Relaxed structures: Fm-3m SrF2(110) on P-4m2 InGaAs2(100) [zincblende (110)]

1 cell of SrF2(110) on 1 of InGaAs2(100), with [1-10] along [010]; the film is strained by +2.7% and +1.1% in the plane and −1.7% along its normal. The learned potential PET-MAD placed the film on the substrate, for up to three pairs of terminations. DFT then relaxed up to 6 Å on each side of the interface, with the rest of the substrate held and the rest of the film rigid, and the same atoms of each slab alone.

The interface (12 As, 18 F, 6 Ga, 6 In and 9 Sr atoms), relaxed in r2SCAN+rVV10:
51
Lattice="4.1287 0 0 0 5.929 0 0 0 56" pbc="T T F"
As 4.125 1.472 7.324
Ga 2.061 2.571 8.093
In 0.001 0.029 9.559
As 2.063 4.346 9.754
As 0.002 1.565 11.73
Ga 2.066 2.944 11.795
In 0 0 13.831
As 2.064 4.327 13.831
As 0 1.602 15.895
Ga 2.064 2.965 15.895
In 0 0 17.96
As 2.064 4.327 17.96
As 0 1.602 20.024
Ga 2.064 2.965 20.024
In 0 0 22.088
As 2.064 4.327 22.088
As 0 1.602 24.153
Ga 2.064 2.965 24.153
In 4.119 0.022 26.245
As 2.054 4.341 26.19
As 4.111 1.63 28.337
Ga 2.047 3.013 28.26
In 4.106 5.665 30.142
As 2.042 4.191 30.383
F 4.1 0.543 32.26
Sr 2.034 2.07 32.707
F 4.098 3.217 32.949
F 2.031 0.529 34.562
Sr 4.096 4.971 34.575
F 2.032 3.567 34.69
F 4.095 0.562 36.587
Sr 2.03 2.036 36.624
F 4.095 3.502 36.62
F 2.03 0.535 38.613
F 2.03 3.532 38.613
Sr 4.094 4.998 38.613
F 4.094 0.568 40.62
Sr 2.03 2.034 40.62
F 4.094 3.5 40.62
F 2.03 0.535 42.627
F 2.03 3.532 42.627
Sr 4.094 4.998 42.627
F 4.095 0.562 44.648
Sr 2.029 2.034 44.61
F 4.095 3.504 44.648
F 2.03 0.532 46.618
F 2.03 3.536 46.616
Sr 4.092 4.999 46.718
Sr 2.03 2.034 48.486
F 4.097 0.672 48.626
F 4.096 3.396 48.621

The strained slab of Fm-3m SrF2(110) alone (18 F and 9 Sr atoms), relaxed in r2SCAN+rVV10:
27
Lattice="4.1287 0 0 0 5.929 0 0 0 30.24" pbc="T T F"
F 4.078 0.666 7.114
F 4.077 3.39 7.119
Sr 2.011 2.028 7.254
Sr 4.074 4.993 9.021
F 2.011 0.526 9.122
F 2.012 3.53 9.123
F 4.076 0.556 11.092
Sr 2.011 2.027 11.129
F 4.076 3.498 11.093
F 2.011 0.529 13.112
F 2.011 3.525 13.113
Sr 4.076 4.992 13.113
F 4.076 0.561 15.12
Sr 2.011 2.027 15.12
F 4.075 3.493 15.12
F 2.011 0.529 17.127
F 2.011 3.525 17.127
Sr 4.076 4.992 17.127
F 4.076 0.555 19.148
Sr 2.01 2.027 19.11
F 4.076 3.497 19.148
F 2.011 0.525 21.117
F 2.011 3.529 21.116
Sr 4.074 4.992 21.218
Sr 2.012 2.027 22.985
F 4.078 0.665 23.126
F 4.077 3.389 23.12

The interface (12 As, 18 F, 6 Ga, 6 In and 9 Sr atoms), relaxed in r2SCAN+rVV10:
51
Lattice="4.1287 0 0 0 5.929 0 0 0 56" pbc="T T F"
As 2.058 4.101 7.458
In 4.123 5.509 8.096
As 0 1.605 9.704
Ga 2.066 2.978 9.658
As 2.065 4.307 11.773
In 0.001 5.923 11.796
As 0 1.602 13.845
Ga 2.064 2.965 13.845
In 0 0 15.91
As 2.064 4.327 15.91
As 0 1.602 17.974
Ga 2.064 2.965 17.974
In 0 0 20.039
As 2.064 4.327 20.039
As 0 1.602 22.103
Ga 2.064 2.965 22.103
In 0 0 24.167
As 2.064 4.327 24.167
As 0 1.593 26.245
Ga 2.064 2.964 26.227
In 0 0.021 28.341
As 2.065 4.339 28.289
Ga 2.065 2.677 30.103
As 0 1.468 30.522
F 2.065 3.578 31.9
Sr 0 4.982 32.504
F 2.065 0.136 32.863
Sr 2.065 1.919 34.421
F 0 3.426 34.361
F 0 0.541 34.55
F 2.065 3.441 36.418
Sr 0 4.917 36.446
F 2.065 0.452 36.461
F 0 0.482 38.445
Sr 2.065 1.948 38.445
F 0 3.415 38.445
F 2.065 0.45 40.452
F 2.065 3.447 40.452
Sr 0 4.913 40.452
F 0 0.482 42.459
Sr 2.065 1.948 42.46
F 0 3.415 42.459
Sr 0 4.913 44.442
F 2.065 0.454 44.48
F 2.065 3.441 44.481
F 0.001 0.486 46.449
F 0 3.411 46.45
Sr 2.063 1.949 46.551
Sr 0.001 4.913 48.318
F 2.067 0.346 48.453
F 2.067 3.551 48.459
